Relaxed structures from a DFT study of these cases:
- the Al-Mn pair (Al on Cu's site and Mn on Cu's site) in Cu (Fm-3m); 108-site supercell
- Al on Cu's site in Cu (Fm-3m); 108-site supercell
- Mn on Cu's site in Cu (Fm-3m); 108-site supercell

They can include metastable forms, forms that only their symmetry keeps from distorting, and reference structures, such as a clean host or a free molecule. Many lattices were held, and may come from another functional. Learned potentials proposed many of the starting structures, and made any amorphous part.

A supercell with Mn in place of Cu (107 Cu and 1 Mn atoms, net moment 4.5 μB), relaxed in r2SCAN:
108
Lattice="0 0 10.7158 10.7158 0 0 0 10.7158 0" pbc="T T T"
Cu 3.575 0 0
Mn 7.144 0 0
Cu 10.713 0 0
Cu 1.786 1.787 0
Cu 5.334 1.81 0
Cu 8.954 1.81 0
Cu 0.011 3.583 0
Cu 3.561 3.583 0
Cu 7.144 3.569 0
Cu 1.786 5.358 0
Cu 5.357 5.358 0
Cu 8.931 5.358 0
Cu 0.011 7.133 0
Cu 3.561 7.133 0
Cu 7.144 7.147 0
Cu 1.786 8.929 0
Cu 5.334 8.906 0
Cu 8.954 8.906 0
Cu 1.786 0 1.787
Cu 5.334 0 1.81
Cu 8.954 0 1.81
Cu 0.008 1.792 1.792
Cu 3.564 1.792 1.792
Cu 7.144 1.81 1.81
Cu 1.786 3.576 1.79
Cu 5.352 3.58 1.792
Cu 8.936 3.58 1.792
Cu 0.004 5.358 1.79
Cu 3.568 5.358 1.79
Cu 7.144 5.358 1.787
Cu 1.786 7.14 1.79
Cu 5.352 7.136 1.792
Cu 8.936 7.136 1.792
Cu 0.008 8.924 1.792
Cu 3.564 8.924 1.792
Cu 7.144 8.906 1.81
Cu 0.011 0 3.583
Cu 3.561 0 3.583
Cu 7.144 0 3.569
Cu 1.786 1.79 3.576
Cu 5.352 1.792 3.58
Cu 8.936 1.792 3.58
Cu 0.004 3.576 3.576
Cu 3.568 3.576 3.576
Cu 7.144 3.583 3.583
Cu 1.786 5.358 3.575
Cu 5.354 5.358 3.576
Cu 8.934 5.358 3.576
Cu 0.004 7.14 3.576
Cu 3.568 7.14 3.576
Cu 7.144 7.133 3.583
Cu 1.786 8.926 3.576
Cu 5.352 8.924 3.58
Cu 8.936 8.924 3.58
Cu 1.786 0 5.358
Cu 5.357 0 5.358
Cu 8.931 0 5.358
Cu 0.004 1.79 5.358
Cu 3.568 1.79 5.358
Cu 7.144 1.787 5.358
Cu 1.786 3.575 5.358
Cu 5.354 3.576 5.358
Cu 8.934 3.576 5.358
Cu 0.004 5.358 5.358
Cu 3.568 5.358 5.358
Cu 7.144 5.358 5.358
Cu 1.786 7.14 5.358
Cu 5.354 7.14 5.358
Cu 8.934 7.14 5.358
Cu 0.004 8.926 5.358
Cu 3.568 8.926 5.358
Cu 7.144 8.929 5.358
Cu 0.011 0 7.133
Cu 3.561 0 7.133
Cu 7.144 0 7.147
Cu 1.786 1.79 7.14
Cu 5.352 1.792 7.136
Cu 8.936 1.792 7.136
Cu 0.004 3.576 7.14
Cu 3.568 3.576 7.14
Cu 7.144 3.583 7.133
Cu 1.786 5.358 7.14
Cu 5.354 5.358 7.14
Cu 8.934 5.358 7.14
Cu 0.004 7.14 7.14
Cu 3.568 7.14 7.14
Cu 7.144 7.133 7.133
Cu 1.786 8.926 7.14
Cu 5.352 8.924 7.136
Cu 8.936 8.924 7.136
Cu 1.786 0 8.929
Cu 5.334 0 8.906
Cu 8.954 0 8.906
Cu 0.008 1.792 8.924
Cu 3.564 1.792 8.924
Cu 7.144 1.81 8.906
Cu 1.786 3.576 8.926
Cu 5.352 3.58 8.924
Cu 8.936 3.58 8.924
Cu 0.004 5.358 8.926
Cu 3.568 5.358 8.926
Cu 7.144 5.358 8.929
Cu 1.786 7.14 8.926
Cu 5.352 7.136 8.924
Cu 8.936 7.136 8.924
Cu 0.008 8.924 8.924
Cu 3.564 8.924 8.924
Cu 7.144 8.906 8.906

A supercell with Al in place of Cu and Mn in place of Cu (1 Al, 106 Cu and 1 Mn atoms, net moment 4.8 μB), relaxed in r2SCAN:
108
Lattice="0 0 10.7158 10.7158 0 0 0 10.7158 0" pbc="T T T"
Cu 0.03 0.021 0
Cu 3.565 0 0
Al 7.096 0.048 0
Cu 1.797 1.8 0
Cu 5.333 1.811 0
Cu 8.939 1.797 0
Cu 0.006 3.577 0
Cu 3.567 3.577 0
Cu 7.144 3.578 0
Cu 1.799 5.345 0
Cu 5.344 5.347 0
Cu 8.936 5.36 0
Cu 0.036 7.108 0
Cu 3.567 7.138 0
Cu 7.123 7.113 0
Cu 1.784 8.924 0
Cu 5.347 8.921 0
Mn 8.969 8.89 0
Cu 1.793 0.006 1.796
Cu 5.334 0.007 1.807
Cu 8.936 0.018 1.804
Cu 0.006 1.795 1.792
Cu 3.566 1.795 1.795
Cu 7.137 1.81 1.807
Cu 1.788 3.574 1.793
Cu 5.349 3.578 1.795
Cu 8.934 3.576 1.791
Cu 0.009 5.35 1.796
Cu 3.57 5.356 1.793
Cu 7.138 5.35 1.796
Cu 1.794 7.135 1.796
Cu 5.349 7.137 1.792
Cu 8.935 7.114 1.816
Cu 0.03 8.925 1.816
Cu 3.568 8.925 1.791
Cu 7.126 8.924 1.804
Cu 0.006 0.005 3.579
Cu 3.566 0.003 3.583
Cu 7.14 0.004 3.582
Cu 1.786 1.79 3.578
Cu 5.351 1.793 3.58
Cu 8.933 1.796 3.581
Cu 0.005 3.573 3.578
Cu 3.569 3.575 3.579
Cu 7.141 3.578 3.583
Cu 8.931 5.347 3.587
Cu 1.789 5.355 3.578
Cu 5.354 5.358 3.578
Cu 0.007 7.137 3.583
Cu 3.571 7.139 3.578
Cu 7.139 7.138 3.579
Cu 1.797 8.928 3.587
Cu 5.348 8.927 3.581
Cu 8.933 8.927 3.569
Cu 1.785 0.003 5.358
Cu 5.352 0.002 5.358
Cu 8.934 -0.001 5.358
Cu 0.003 1.789 5.358
Cu 3.568 1.79 5.358
Cu 7.142 1.792 5.358
Cu 1.787 3.573 5.358
Cu 5.353 3.576 5.358
Cu 8.932 3.572 5.358
Cu 0.004 5.354 5.358
Cu 3.571 5.357 5.358
Cu 7.14 5.359 5.358
Cu 1.79 7.139 5.358
Cu 5.355 7.141 5.358
Cu 8.931 7.143 5.358
Cu 0.001 8.929 5.358
Cu 3.572 8.928 5.358
Cu 7.145 8.926 5.358
Cu 0.006 0.005 7.137
Cu 3.566 0.003 7.133
Cu 7.14 0.004 7.134
Cu 1.786 1.79 7.138
Cu 5.351 1.793 7.135
Cu 8.933 1.796 7.135
Cu 0.005 3.573 7.137
Cu 3.569 3.575 7.137
Cu 7.141 3.578 7.133
Cu 8.931 5.347 7.129
Cu 1.789 5.355 7.138
Cu 5.354 5.358 7.138
Cu 0.007 7.137 7.133
Cu 3.571 7.139 7.137
Cu 7.139 7.138 7.137
Cu 1.797 8.928 7.129
Cu 5.348 8.927 7.135
Cu 8.933 8.927 7.147
Cu 1.793 0.006 8.92
Cu 5.334 0.007 8.909
Cu 8.936 0.018 8.912
Cu 0.006 1.795 8.923
Cu 3.566 1.795 8.921
Cu 7.137 1.81 8.909
Cu 1.788 3.574 8.923
Cu 5.349 3.578 8.921
Cu 8.934 3.576 8.925
Cu 0.009 5.35 8.92
Cu 3.57 5.356 8.923
Cu 7.138 5.35 8.92
Cu 1.794 7.135 8.92
Cu 5.349 7.137 8.923
Cu 8.935 7.114 8.9
Cu 0.03 8.925 8.9
Cu 3.568 8.925 8.925
Cu 7.126 8.924 8.912

A supercell with Al in place of Cu and Mn in place of Cu (1 Al, 106 Cu and 1 Mn atoms, net moment 4.8 μB), relaxed in r2SCAN:
108
Lattice="0 0 10.7158 10.7158 0 0 0 10.7158 0" pbc="T T T"
Cu 0.01 0 0
Mn 3.574 0 0
Al 7.138 0 0
Cu 1.764 1.812 0
Cu 5.373 1.824 0
Cu 8.94 1.797 0
Cu 3.567 3.575 0
Cu 7.155 3.59 0
Cu 10.71 3.586 0
Cu 1.784 5.358 0
Cu 5.353 5.358 0
Cu 8.936 5.358 0
Cu 3.567 7.141 0
Cu 7.155 7.126 0
Cu 10.71 7.13 0
Cu 1.764 8.904 0
Cu 5.373 8.892 0
Cu 8.94 8.919 0
Cu 1.764 0 1.812
Cu 5.373 0 1.824
Cu 8.94 0 1.797
Cu 3.571 1.812 1.812
Cu 7.151 1.803 1.803
Cu 10.712 1.795 1.795
Cu 1.781 3.58 1.793
Cu 5.359 3.583 1.796
Cu 8.934 3.579 1.793
Cu -0.001 5.358 1.792
Cu 3.567 5.358 1.789
Cu 7.147 5.358 1.794
Cu 1.781 7.136 1.793
Cu 5.359 7.132 1.796
Cu 8.934 7.137 1.793
Cu 3.571 8.904 1.812
Cu 7.151 8.913 1.803
Cu 10.712 8.921 1.795
Cu 3.567 0 3.575
Cu 7.155 0 3.59
Cu 10.71 0 3.586
Cu 1.781 1.793 3.58
Cu 5.359 1.796 3.583
Cu 8.934 1.793 3.579
Cu -0.001 3.577 3.577
Cu 3.568 3.584 3.584
Cu 7.146 3.58 3.58
Cu 1.781 5.358 3.577
Cu 5.357 5.358 3.579
Cu 8.932 5.358 3.578
Cu -0.001 7.139 3.577
Cu 3.568 7.131 3.584
Cu 7.146 7.136 3.58
Cu 1.781 8.923 3.58
Cu 5.359 8.92 3.583
Cu 8.934 8.923 3.579
Cu 1.784 0 5.358
Cu 5.353 0 5.358
Cu 8.936 0 5.358
Cu -0.001 1.792 5.358
Cu 3.567 1.789 5.358
Cu 7.147 1.794 5.358
Cu 1.781 3.577 5.358
Cu 5.357 3.579 5.358
Cu 8.932 3.578 5.358
Cu 3.567 5.358 5.358
Cu 7.145 5.358 5.358
Cu 10.714 5.358 5.358
Cu 1.781 7.139 5.358
Cu 5.357 7.137 5.358
Cu 8.932 7.138 5.358
Cu -0.001 8.924 5.358
Cu 3.567 8.927 5.358
Cu 7.147 8.922 5.358
Cu 3.567 0 7.141
Cu 7.155 0 7.126
Cu 10.71 0 7.13
Cu 1.781 1.793 7.136
Cu 5.359 1.796 7.132
Cu 8.934 1.793 7.137
Cu -0.001 3.577 7.139
Cu 3.568 3.584 7.131
Cu 7.146 3.58 7.136
Cu 1.781 5.358 7.139
Cu 5.357 5.358 7.137
Cu 8.932 5.358 7.138
Cu -0.001 7.139 7.139
Cu 3.568 7.131 7.131
Cu 7.146 7.136 7.136
Cu 1.781 8.923 7.136
Cu 5.359 8.92 7.132
Cu 8.934 8.923 7.137
Cu 1.764 0 8.904
Cu 5.373 0 8.892
Cu 8.94 0 8.919
Cu 3.571 1.812 8.904
Cu 7.151 1.803 8.913
Cu 10.712 1.795 8.921
Cu 1.781 3.58 8.923
Cu 5.359 3.583 8.92
Cu 8.934 3.579 8.923
Cu -0.001 5.358 8.924
Cu 3.567 5.358 8.927
Cu 7.147 5.358 8.922
Cu 1.781 7.136 8.923
Cu 5.359 7.132 8.92
Cu 8.934 7.137 8.923
Cu 3.571 8.904 8.904
Cu 7.151 8.913 8.913
Cu 10.712 8.921 8.921

A supercell with Al in place of Cu and Mn in place of Cu (1 Al, 106 Cu and 1 Mn atoms, net moment 4.7 μB), relaxed in r2SCAN:
108
Lattice="0 0 10.7158 10.7158 0 0 0 10.7158 0" pbc="T T T"
Cu 1.799 1.789 0.011
Cu 5.336 1.796 0.01
Cu 0.009 3.581 0.008
Cu 3.568 3.58 0.004
Cu 7.137 3.586 0.008
Cu 1.789 5.361 0.004
Cu 5.35 5.362 0.003
Cu 8.933 5.37 0.011
Cu 0.008 7.14 0.004
Cu 3.566 7.138 0.002
Cu 7.139 7.137 0.003
Cu 1.79 8.922 0.003
Cu 5.342 8.914 0.001
Cu 8.94 8.908 0.01
Cu 0.014 10.709 0.008
Cu 3.565 10.711 0.003
Al 7.137 10.708 0.007
Cu 0.004 1.788 1.788
Cu 3.571 1.789 1.791
Cu 7.141 1.795 1.796
Cu 1.79 3.577 1.788
Cu 5.35 3.579 1.79
Cu 8.932 3.576 1.788
Cu 0.005 5.362 1.788
Cu 3.569 5.361 1.79
Cu 7.139 5.364 1.791
Cu 1.789 7.141 1.79
Cu 5.349 7.141 1.792
Cu 8.933 7.143 1.791
Cu 0.007 8.922 1.79
Cu 3.569 8.921 1.792
Cu 7.138 8.914 1.798
Cu 1.792 10.711 1.791
Cu 5.342 10.71 1.798
Cu 8.939 10.713 1.796
Cu 1.797 1.787 3.562
Cu 5.345 1.789 3.566
Cu 8.933 1.789 3.573
Cu 0.007 3.579 3.564
Cu 3.57 3.577 3.572
Cu 7.138 3.581 3.568
Cu 1.789 5.36 3.571
Cu 5.353 5.361 3.574
Cu 8.931 5.369 3.562
Cu 0.005 7.142 3.572
Cu 3.569 7.141 3.576
Cu 7.14 7.14 3.576
Cu 1.789 8.924 3.574
Cu 5.351 8.923 3.576
Cu 8.933 8.917 3.566
Cu 0.009 10.71 3.568
Cu 3.568 10.712 3.576
Cu 7.138 10.71 3.571
Cu 0.025 1.789 5.332
Cu 7.123 1.791 5.334
Cu 8.933 3.597 5.332
Cu 8.935 10.695 5.334
Cu 3.569 1.789 5.358
Cu 1.791 3.578 5.351
Cu 5.351 3.579 5.353
Cu 0.006 5.363 5.351
Cu 3.57 5.36 5.355
Cu 7.14 5.364 5.352
Cu 1.789 7.142 5.355
Cu 5.353 7.141 5.357
Cu 8.933 7.141 5.358
Cu 0.007 8.923 5.353
Cu 3.569 8.925 5.357
Cu 7.14 8.921 5.355
Cu 1.792 10.712 5.352
Cu 5.349 10.712 5.355
Cu 3.567 0.001 7.138
Cu 1.781 1.789 7.141
Cu 5.357 1.791 7.14
Mn 8.938 1.794 7.139
Cu 0.028 3.599 7.141
Cu 3.568 3.575 7.14
Cu 7.123 3.6 7.139
Cu 1.795 5.367 7.142
Cu 5.347 5.367 7.14
Cu 8.933 5.353 7.141
Cu 0.003 7.14 7.14
Cu 3.569 7.141 7.14
Cu 7.145 7.138 7.138
Cu 1.795 8.918 7.14
Cu 5.346 8.917 7.141
Cu 8.935 8.929 7.14
Cu 0.028 10.695 7.139
Cu 7.125 10.696 7.139
Cu 3.568 1.791 8.925
Cu 7.12 1.801 8.944
Cu 1.793 3.579 8.934
Cu 5.347 3.581 8.931
Cu 0.008 5.364 8.934
Cu 3.568 5.361 8.93
Cu 7.139 5.365 8.93
Cu 1.789 7.14 8.93
Cu 5.35 7.14 8.927
Cu 8.935 7.14 8.925
Cu 0.01 8.918 8.931
Cu 3.568 8.922 8.927
Cu 7.14 8.912 8.922
Cu 1.793 10.711 8.93
Cu 5.34 10.711 8.922
Cu 8.945 10.692 8.944
Cu 0.027 1.79 8.95
Cu 8.934 3.599 8.95
Cu 8.939 1.795 10.714
